Relaxed surfaces of Pt3V (Pm-3m)

Miller indices refer to the conventional cell with roughly a = 3.9 Å. A slab's termination, or an adsorbate's site, needn't be the most stable one. Unless it was free, the lattice is the bulk crystal's, which may come from another functional.

A (111) slab with CO added as an adsorbate (COPt12V4, net moment 4.9 μB), relaxed in RPBE with the first 8 atoms held:
18
Lattice="5.5762 0 0 2.7881 4.8292 0 0 0 21.3895" pbc="T T F"
Pt 1.424 0.822 6.021
Pt 4.152 0.822 6.021
Pt 2.788 3.185 6.021
V 5.576 3.219 6.15
V 2.788 1.61 8.098
Pt 5.576 1.603 8.321
Pt 4.176 4.028 8.321
Pt 6.976 4.028 8.321
Pt 2.751 0.018 10.572
Pt 4.148 2.438 10.572
Pt 6.945 2.429 10.612
V 5.542 0.02 10.678
V 5.607 3.202 12.724
Pt 4.178 0.807 12.827
Pt 1.373 0.818 12.968
Pt 2.766 3.231 12.968
C 3.641 4.337 14.443
O 3.76 4.268 15.618

A (111) slab with CO added as an adsorbate (COPt12V4, net moment 2.1 μB), relaxed in RPBE with the first 8 atoms held:
18
Lattice="5.5762 0 0 2.7881 4.8292 0 0 0 21.3895" pbc="T T F"
Pt 1.424 0.822 6.021
Pt 4.152 0.822 6.021
Pt 2.788 3.185 6.021
V 5.576 3.219 6.15
V 2.788 1.61 8.098
Pt 5.576 1.603 8.321
Pt 4.176 4.028 8.321
Pt 6.976 4.028 8.321
Pt 2.788 0.006 10.565
Pt 1.399 2.412 10.565
Pt 4.178 2.412 10.565
V 0 0 10.74
Pt 1.369 0.791 12.83
Pt 4.208 0.791 12.83
Pt 2.788 3.249 12.83
V 5.577 3.22 12.847
C 5.577 3.224 14.847
O 5.578 3.226 16.001
